Relaxed structures: TeO2 on BiTeI

In the stack, the two sheets are strained by up to about 3% to share a cell.

The stack (Bi16I16O72Te52), relaxed in r2SCAN+rVV10:
156
Lattice="15.3355 0 0 0 17.0716 0 0 0 25.0089" pbc="T T F"
Te 2.522 -0.001 6.999
Te 10.195 0.003 6.992
Te 6.351 2.135 6.991
Te 14.03 2.134 7.001
Te 2.52 4.268 6.998
Te 10.196 4.267 6.992
Te 6.353 6.402 6.989
Te 14.031 6.401 6.999
Te 2.523 8.538 6.998
Te 10.196 8.535 6.99
Te 6.353 10.67 6.99
Te 14.029 10.671 7
Te 2.524 12.804 6.999
Te 10.193 12.804 6.991
Te 6.354 14.936 6.991
Te 14.03 14.938 6.999
Bi 0.002 0 8.715
Bi 7.668 -0.001 8.709
Bi 3.834 2.135 8.705
Bi 11.502 2.133 8.714
Bi 0.001 4.27 8.717
Bi 7.667 4.267 8.704
Bi 3.845 6.404 8.71
Bi 11.494 6.4 8.711
Bi 0.003 8.535 8.715
Bi 7.666 8.536 8.706
Bi 3.845 10.669 8.71
Bi 11.49 10.671 8.706
Bi 0.002 12.803 8.712
Bi 7.665 12.805 8.709
Bi 3.838 14.935 8.712
Bi 11.501 14.94 8.712
I 5.154 0.003 10.782
I 1.305 2.132 10.822
I 8.977 2.133 10.773
I 5.153 4.271 10.776
I 12.804 4.27 10.819
I 1.31 6.406 10.82
I 8.977 6.403 10.766
I 5.158 8.527 10.788
I 12.803 8.541 10.797
I 1.317 10.669 10.811
I 8.969 10.666 10.781
I 5.157 12.808 10.802
I 12.799 12.803 10.793
I 1.315 14.937 10.817
I 8.968 14.942 10.772
I 12.8 17.065 10.808
O 14.664 3.421 14.044
O 3.851 6.271 14.039
O 14.077 6.266 14.042
O 14.662 9.112 14.046
O 14.077 11.959 14.05
O 4.431 14.804 14.04
O 14.659 14.807 14.042
O 3.846 0.576 14.056
O 8.96 0.573 14.052
O 14.079 0.581 14.051
O 4.437 3.42 14.061
O 9.55 3.425 14.053
O 8.953 6.263 14.084
O 4.431 9.118 14.063
O 9.554 9.109 14.051
O 3.842 11.954 14.053
O 8.965 11.962 14.054
O 9.563 14.797 14.08
Te 2.972 2.303 14.592
Te 8.084 2.306 14.587
Te 13.198 2.306 14.58
Te 0.204 5.148 14.582
Te 10.429 5.149 14.594
Te 5.313 5.153 14.586
Te 2.966 7.995 14.587
Te 8.085 7.999 14.589
Te 13.201 7.992 14.587
Te 0.201 10.839 14.59
Te 5.312 10.843 14.585
Te 10.432 10.842 14.586
Te 2.969 13.686 14.583
Te 8.086 13.686 14.592
Te 13.199 13.688 14.587
Te 0.206 16.532 14.585
Te 5.312 16.529 14.588
Te 10.43 16.535 14.59
O 1.044 1.12 15.673
O 6.155 1.119 15.673
O 11.266 1.119 15.673
O 2.134 3.964 15.678
O 7.244 3.963 15.674
O 12.354 3.966 15.669
O 1.044 6.811 15.67
O 6.156 6.812 15.672
O 11.265 6.806 15.678
O 2.132 9.652 15.676
O 7.244 9.656 15.672
O 12.357 9.656 15.673
O 1.042 12.503 15.676
O 6.156 12.501 15.669
O 11.267 12.497 15.673
O 2.132 15.345 15.672
O 7.245 15.344 15.676
O 12.356 15.348 15.674
O 3.598 2.067 16.373
O 8.71 2.067 16.366
O 13.818 2.069 16.362
O 4.689 4.917 16.366
O 9.806 4.907 16.374
O 14.913 4.915 16.363
O 3.596 7.754 16.366
O 8.706 7.763 16.371
O 13.825 7.759 16.368
O 4.694 10.606 16.367
O 9.802 10.602 16.364
O 14.911 10.604 16.371
O 8.705 13.445 16.373
O 3.6 13.452 16.362
O 13.822 13.45 16.367
O 4.688 16.293 16.368
O 9.803 16.298 16.37
O 14.917 16.293 16.364
Te 12.979 3.724 17.449
Te 0.421 0.88 17.452
Te 5.531 0.882 17.453
Te 10.64 0.879 17.453
Te 2.758 3.725 17.456
Te 7.869 3.725 17.453
Te 0.42 6.571 17.45
Te 5.53 6.572 17.451
Te 10.642 6.568 17.457
Te 2.758 9.414 17.453
Te 7.869 9.416 17.452
Te 12.979 9.416 17.452
Te 0.42 12.262 17.455
Te 5.531 12.262 17.45
Te 10.641 12.26 17.452
Te 2.759 15.105 17.45
Te 7.868 15.106 17.455
Te 12.979 15.107 17.453
O 1.296 2.606 17.996
O 6.407 2.607 17.995
O 11.52 2.607 17.992
O 1.881 5.452 17.994
O 6.991 5.452 17.993
O 12.104 5.451 17.995
O 1.297 8.296 17.995
O 6.408 8.298 17.994
O 11.518 8.296 17.992
O 1.882 11.141 17.993
O 6.991 11.144 17.993
O 12.102 11.143 17.995
O 1.298 13.988 17.995
O 6.407 13.988 17.994
O 11.518 13.987 17.992
O 1.881 16.833 17.993
O 6.992 16.833 17.993
O 12.102 16.833 17.995
